Relaxed structures: amorphous As24Ge11.5Sb11Se53.5

A learned potential made each cell by melting and quenching, and set its density. DFT then relaxed only the atoms.

A cell of the glass (As19Ge9Sb9Se43), relaxed in r2SCAN-D3:
80
Lattice="13.4694 0 0 0 13.4694 0 0 0 13.4694" pbc="T T T"
As 13.202 10.06 0.137
Se 3.452 7.804 0.391
Se 13.05 0.094 0.525
Ge 1.555 4.39 0.47
As 13.198 7.662 0.805
Sb 2.242 0.868 1.072
Se 12.717 4.326 1.221
As 8.483 11.65 1.242
Se 9.469 0.36 1.536
Se 5.989 4.991 1.572
Se 5.087 1.317 1.775
Se 11.1 8.115 2.001
Se 6.772 8.386 2.053
Ge 4.848 6.983 2.205
Se 0.983 10.489 2.18
Ge 4.618 3.38 2.606
Ge 13.092 12.455 2.585
Se 2.372 4.187 2.743
As 5.389 10.25 2.738
As 8.715 3.34 3.034
Se 7.132 11.79 3.275
Se 8.958 5.673 3.522
Se 11.03 11.653 3.519
Se 0.357 0.826 3.922
As 11.871 9.384 3.907
Se 10.77 2.726 4.148
As 3.389 7.694 4.224
Sb 11.419 5.245 4.35
Se 2.833 11.768 4.672
As 5.327 9.079 4.944
Se 5.201 3.374 5.002
Se 9.926 8.499 5.093
As 4.533 0.993 5.177
As 7.756 3.003 5.284
Se 7.841 0.642 5.514
Sb 1.82 0.325 6.006
Se 0.405 3.643 6.097
Se 3.538 6.094 6.051
As 4.164 10.763 6.37
Se 13.327 7.463 6.919
As 9.219 10.042 7.016
Ge 1.362 5.64 7.053
Sb 10.972 6.307 7.09
Se 13.34 11.811 7.085
Se 11.057 1.162 7.292
Se 2.685 9.152 7.365
Se 4.655 0.946 7.571
Se 7.421 8.303 7.702
Sb 7.245 0.966 8.012
Ge 12.61 2.729 8.011
Ge 1.378 10.74 8.537
Se 10.593 9.701 8.772
Se 8.128 4.711 8.872
Se 11.616 4.641 9.029
Ge 12.165 13.148 9.012
Sb 5.39 4.453 9.078
Sb 5.972 10.298 9.103
Se 7.763 12.156 9.16
Se 2.046 4.799 9.25
Se 0.434 1.498 9.469
As 4.912 7.048 9.621
Se 2.978 12.137 9.605
Sb 8.793 7.302 9.74
Se 0.062 9.616 10.15
As 2.573 6.813 10.584
Ge 8.238 3.692 11.12
Se 9.296 1.603 11.286
As 6.589 7.253 11.397
Se 5.886 3.481 11.474
Se 6.779 9.644 11.478
As 1.614 12.326 11.617
As 1.601 9.911 11.977
Se 12.403 7.057 12.085
Sb 11.799 4.507 12.245
Se 2.092 2.546 12.562
Se 9.265 5.158 12.681
As 3.304 5.707 12.719
Se 7.047 12.593 12.967
Se 3.484 12.617 13.053
As 7.905 1.299 13.399

A cell of the glass (As19Ge9Sb9Se42), relaxed in r2SCAN-D3:
79
Lattice="13.409 0 0 0 13.409 0 0 0 13.409" pbc="T T T"
As 11.761 5.824 0.144
Se 8.483 1.766 0.42
Ge 1.574 2.232 0.714
Se 4.479 9.006 0.753
Se 11.776 11.712 0.758
Se 9.464 5.863 1.129
As 3.691 3.333 1.205
Se 1.807 13.337 1.215
Se 8.553 9.82 1.304
Se 12.066 8.421 2.198
Se 13.29 2.821 2.316
Se 1.417 6.253 2.269
As 12.684 5.129 2.425
Se 5.252 12.141 2.352
Sb 9.609 7.858 2.739
As 4.625 9.878 2.987
As 4.532 6.25 3.11
Sb 8.384 13.194 3.078
As 2.778 4.489 3.196
Se 2.228 10.076 3.152
Se 10.399 1.359 3.62
Se 6.634 5.097 3.641
Se 13.144 12.273 4.223
Ge 5.031 13.166 4.469
Se 3.005 0.968 4.696
Se 6.907 1.131 4.75
Se 9.376 11.381 4.682
Ge 11.067 13.029 5.052
Se 13.363 8.219 5.299
Se 4.249 7.076 5.408
As 1.992 9.589 5.517
Ge 6.45 6.265 5.679
As 0.436 5.196 5.913
Se 8.207 7.809 5.968
Se 4.6 11.689 6.314
Se 0.618 2.81 6.382
As 0.51 11.491 6.351
As 12.112 9.779 6.65
Sb 3.875 3.746 6.831
Se 10.408 3.712 6.761
As 3.108 0.1 6.973
As 11.591 5.742 6.969
Se 11.086 0 7.408
Se 6.444 4.626 7.457
Se 4.761 1.601 7.955
Sb 12.088 2.318 8.136
Ge 1.198 5.971 8.153
Ge 7.667 8.549 8.181
Se 5.312 8.431 8.409
Se 8.602 10.699 8.352
Se 1.78 8.212 8.684
Se 2.941 4.669 9.096
Se 12.545 5.461 9.242
Sb 12.771 9.008 9.194
Sb 5.89 6.189 9.644
Se 0.088 11.416 9.748
Se 8.403 6.991 9.817
Se 8.196 2.649 9.948
As 7.164 0.52 10.263
Se 3.624 13.233 10.466
As 8.977 10.546 10.739
Se 10.87 0.514 11.081
As 4.998 3.635 11.392
Se 6.682 10.502 11.499
Se 3.491 11.223 11.719
Se 1.026 2.542 11.837
As 8.887 12.81 11.751
Ge 1.142 11.031 11.854
As 1.136 4.924 12.005
Se 10.984 3.945 12.142
Sb 5.297 0.972 12.165
Ge 8.547 3.412 12.19
Se 6.673 4.824 12.722
Se 0.828 8.887 12.781
As 3.44 5.057 12.891
As 0.066 12.912 13.01
Sb 6.895 8.553 13.193
Sb 11.685 9.261 13.174
Ge 11.031 1.508 13.392

A cell of the glass (As19Ge9Sb9Se43), relaxed in r2SCAN-D3:
80
Lattice="13.4694 0 0 0 13.4694 0 0 0 13.4694" pbc="T T T"
As 7.907 3.12 0.048
Se 2.721 3.64 0.048
As 9.456 6.583 0.174
Sb 7.943 12.133 0.267
Se 3.316 13.377 0.837
Se 6.359 1.607 1.149
As 8.518 8.626 1.151
Se 0.931 10.752 1.511
Se 13.043 0.934 2.407
As 8.236 3.932 2.414
Se 0.824 7.225 2.367
Se 4.21 8.93 2.367
Sb 12.138 11.835 2.539
Se 9.489 0.353 2.726
Se 10.578 4.088 2.863
Sb 0.885 4.731 3.119
Se 3.503 5.085 3.127
Se 6.903 6.771 3.071
As 7.519 1.689 3.272
Se 10.913 9.02 3.366
Ge 11.136 1.858 3.462
Se 7.468 11.168 3.708
Ge 1.927 10.521 3.892
Sb 2.704 7.75 4.134
Ge 5.342 10.195 4.1
Se 3.788 11.976 4.437
As 4.091 3.105 4.455
Ge 8.971 9.44 4.649
Se 1.977 2.079 4.844
Se 13.318 11.795 4.907
As 7.498 7.469 5.18
Se 0.426 5.443 5.581
Se 8.044 3.804 5.74
Se 11.549 1.768 5.836
Sb 12.432 9.502 5.928
Se 5.565 8.782 5.994
As 4.605 4.537 6.437
Se 5.58 0.955 6.607
Ge 1.087 3.411 6.666
Se 10.073 10.207 6.664
Ge 10.008 3.25 6.966
Se 2.251 9.406 7.248
As 6.392 3.064 7.363
Se 10.822 5.371 7.625
Se 7.867 12.052 7.872
Se 3.063 3.659 8.032
Se 1.213 12.594 8.031
As 0.298 10.381 8.28
Sb 2.207 7.044 8.398
As 6.314 0.122 8.788
As 13.464 2.653 8.796
Se 9.297 2.182 8.957
As 12.572 4.878 9.228
Se 4.799 11.808 9.391
Ge 11.445 1.307 9.507
Se 4.559 7.347 9.535
Se 11.572 12.426 9.554
Ge 2.602 12.479 9.979
Sb 9.2 11.398 10.05
Se 10.961 7.657 10.511
Se 1.1 7.84 10.604
Se 1.838 1.032 11.012
As 5.445 4.248 11.022
Se 7.381 8.54 11.004
As 8.821 6.633 11.209
As 11.236 4.319 11.316
Se 5.438 1.885 11.419
As 3.011 4.656 11.377
Se 8.332 13.355 11.464
Se 1.933 10.905 11.666
Se 11.771 2.024 11.76
Sb 3.334 7.296 11.829
Ge 3.444 1.588 12.667
Se 12.871 5.166 12.853
Sb 11.854 7.573 12.946
Se 6.39 4.983 13.144
As 6.428 8.51 13.219
As 1.277 12.612 13.225
Se 9.728 10.321 13.276
Se 5.726 10.777 13.303

A cell of the glass (As19Ge9Sb9Se42), relaxed in r2SCAN-D3:
79
Lattice="13.409 0 0 0 13.409 0 0 0 13.409" pbc="T T T"
Ge 0.231 5.739 0.202
Se 1.418 7.808 0.312
Se 1.539 3.847 0.412
Se 9.169 7.501 0.405
Se 8.474 1.274 0.755
As 10.097 3.068 0.783
Se 8.611 11.135 1.007
Se 11.808 13.238 1.023
Sb 10.729 9.447 1.136
Se 4.422 5.545 1.579
Se 4.083 2.044 1.704
As 2.436 0.347 1.817
Se 12.238 6.648 2.004
Ge 2.743 4.006 2.637
Se 4.223 12.17 2.634
Se 11.135 2.95 2.949
Se 6.036 8.909 3.017
Sb 3.534 9.613 3.069
Sb 10.248 5.353 3.231
Sb 5.93 6.35 3.477
Se 9.751 8.646 3.84
Se 0.276 9.224 3.903
Ge 0.276 6.699 4.148
Ge 11.592 9.794 4.816
Se 11.103 12.104 4.756
Se 7.256 11.764 4.934
As 1.307 12.139 4.864
As 3.718 11.49 4.959
Se 3.949 6.024 5.117
Se 1.752 1.08 5.228
As 11.48 6.265 5.439
As 6.723 0.655 5.504
Se 8.952 1.625 5.6
Ge 9.237 11.695 6.245
Se 12.347 4.331 6.544
Sb 8.664 7.322 6.456
Se 6.28 8.451 7.061
Se 11.808 9.292 7.131
Ge 4.994 6.478 7.172
As 0.931 11.356 7.254
As 1.274 7.265 7.395
Se 2.393 9.429 7.435
Ge 1.993 1.164 7.607
As 9.173 0.371 7.654
As 9.522 9.603 7.662
Se 6.783 0.487 7.909
Se 6.405 4.705 7.936
Se 3.727 2.653 8.09
Se 13.093 1.342 8.324
Se 2.789 12.478 8.303
As 11.003 4.319 8.589
Se 3.14 6.442 8.664
Se 9.86 6.402 8.747
Se 13.386 7.308 9.462
As 13.118 4.946 9.912
Ge 6.476 5.439 10.204
Se 6.127 7.809 10.373
Sb 12.81 13.136 10.354
Ge 3.777 2.36 10.595
Se 4.567 10.933 10.65
Se 8.144 12.173 10.814
Sb 2.191 9.94 10.886
Se 5.935 1.261 11.178
Se 10.889 1.378 11.183
Se 8.28 4.46 11.35
Se 4.561 4.655 11.408
Sb 9.41 8.36 11.368
Se 1.314 0.999 11.576
As 2.9 7.525 11.844
Se 11.928 5.449 11.945
Se 11.363 9.895 11.929
As 7.76 10.412 12.193
As 5.262 7.801 12.672
Sb 6.462 3.135 12.8
As 5.334 10.277 12.815
As 2.815 12.95 12.874
As 9.794 12.938 12.964
Se 1.528 11.001 13.242
As 12.11 1.886 13.256

A cell of the glass (As20Ge10Sb8Se44), relaxed in r2SCAN-D3:
82
Lattice="13.5663 0 0 0 13.5663 0 0 0 13.5663" pbc="T T T"
Se 2.631 7.256 0.047
As 9.09 5.692 0.166
Se 5.029 2.317 0.436
As 10.347 3.621 0.506
As 1.039 0.789 0.673
Se 10.59 0.305 1.129
Ge 0.056 2.944 1.56
Ge 3.043 1.923 1.666
Se 6.319 12.059 1.705
Se 6.03 5.949 1.76
As 11.233 7.269 1.896
Se 2.056 4.1 2.017
Sb 3.928 8.513 1.965
Ge 5.908 3.585 2.3
Se 1.949 10.18 2.498
Sb 9.518 4.883 2.726
Se 7.947 2.6 2.801
As 12.136 0.17 2.947
Se 13.215 6.652 3.089
Sb 8.445 11.691 3.141
As 12.102 2.579 3.466
Se 8.308 9.122 3.54
Ge 0.374 8.861 3.652
Se 3.848 1.112 3.774
Se 3.316 6.751 3.829
Se 12.029 10.248 3.761
As 10.574 8.27 4.009
As 4.263 3.48 4.153
Se 0.338 2.197 5.032
Se 4.755 10.203 4.971
Se 10.826 13.409 5.039
Se 7.156 12.591 5.305
Se 6.142 3.871 5.608
Ge 3.67 8.216 5.632
Se 1.041 12.4 5.777
Se 1.223 8.482 6.023
Ge 12.856 0.386 6.152
As 8.493 9.263 6.639
Se 8.913 5.832 6.726
As 6.457 10.775 6.652
Se 2.5 4.071 6.869
Sb 10.415 3.761 7.072
Ge 0.623 10.567 7.207
Ge 4.717 4.806 7.277
Se 4.726 7.255 7.516
Se 12.651 5.045 7.636
As 10.035 10.987 7.58
Se 12.06 9.573 7.667
Se 12.407 1.09 8.374
Se 2.41 10.714 8.803
Se 6.261 1.944 8.898
Se 2.616 0.699 8.953
Sb 1.676 3.109 9.12
Se 8.702 9.715 9.073
Sb 8.687 6.017 9.334
Se 9.554 3.55 9.516
As 5.656 4.21 9.479
As 11.164 7.121 9.569
As 12.941 12.663 9.625
Se 5.81 12.405 9.76
As 1.858 8.563 9.932
As 12.237 4.986 10.041
Se 3.588 4.061 10.612
As 1.518 13.325 10.854
As 5.747 0.886 10.986
Se 11.027 13.134 11.019
Se 0.623 6.079 11.124
Se 0.372 9.698 11.414
As 6.1 10.795 11.469
Se 5.793 7.538 11.552
Ge 3.63 8.51 11.803
Se 10.829 7.721 11.862
Se 0.837 1.746 12.053
Se 7.9 0.659 12.219
Se 7.599 4.366 12.382
As 13.113 7.702 12.595
Se 3.984 10.745 12.623
Sb 5.203 5.381 12.936
Ge 7.392 12.111 13.134
Sb 11.453 11.869 13.245
Se 9.222 10.575 13.361
Se 12.571 4.338 13.552

A cell of the glass (As19Ge9Sb9Se43), relaxed in r2SCAN-D3:
80
Lattice="13.4694 0 0 0 13.4694 0 0 0 13.4694" pbc="T T T"
As 2.83 4.837 0.004
As 5.237 5.229 0.092
Se 8.76 7.017 0.08
Se 8.417 11.003 0.365
As 0.227 9.789 0.517
Ge 7.488 8.85 0.85
Ge 1.77 7.869 0.872
Se 12.301 2.774 0.991
Se 5.35 3.038 1.134
Se 11.718 8.539 1.147
Se 5.375 12.684 1.469
Se 1.636 13.403 1.657
Sb 1.252 2.487 1.9
Sb 4.11 8.525 2.146
As 8.442 0.835 2.156
As 7.524 11.992 2.369
Se 0.904 6.323 2.493
Se 4.869 6 2.685
Sb 11.601 12.088 2.787
Se 8.45 4.859 2.952
As 12.243 7.295 3.061
Se 7.572 8.68 3.236
As 4.784 0.46 3.426
Se 1.175 10.198 3.361
Se 10.275 0.652 3.718
Se 6.931 1.489 3.937
As 6.949 6.462 3.966
Sb 0.659 12.756 4.018
Se 0.113 2.345 4.28
Sb 10.591 4.799 4.467
Se 10.928 10.472 4.733
Sb 13.025 8.999 5.008
Se 4.811 12.032 4.966
As 2.022 3.27 5.469
Se 3.126 8.088 5.684
Se 10.289 6.859 6.035
Se 0.542 5.088 6.093
Se 11.872 0.018 6.514
Se 9.867 3.152 6.536
Se 5.511 2.157 6.607
Ge 5.732 13.252 6.76
Se 1.191 11.11 7.035
Ge 2.035 6.584 7.147
Se 1.814 1.805 7.371
As 4.084 9.26 7.511
Se 7.855 12.67 7.505
Se 6.828 7.124 7.582
Ge 12.037 2.199 7.802
Sb 9.831 5.306 8.129
Se 3.807 5.407 8.188
Ge 12.925 12.269 8.193
Sb 8.192 9.225 8.358
As 3.979 1.968 8.481
Se 0.781 7.821 8.73
Se 4.372 12.979 8.751
As 2.077 9.824 8.876
As 4.919 7.403 9.006
Se 12.236 5.124 9.133
Se 11.193 10.928 9.138
Se 10.366 1.383 9.5
Ge 6.832 12.616 9.804
Se 0.712 13.288 9.938
Se 9.661 7.935 10.124
Se 6.51 10.138 10.072
Se 5.434 4.116 11.011
As 9.082 4.484 11.067
Ge 2.888 3.567 11.17
As 7.933 6.708 11.335
As 11.52 10.981 11.48
Sb 11.581 5.348 11.648
Se 13.209 9.288 11.613
As 11.104 1.218 11.728
Se 3.472 1.161 11.892
As 12.92 12.996 11.901
Se 7.728 1.318 12.095
As 12.795 2.983 12.115
Se 2.038 6.759 12.25
Ge 5.514 2.167 12.391
Se 8.578 3.322 13.101
Se 5.304 8.703 13.35
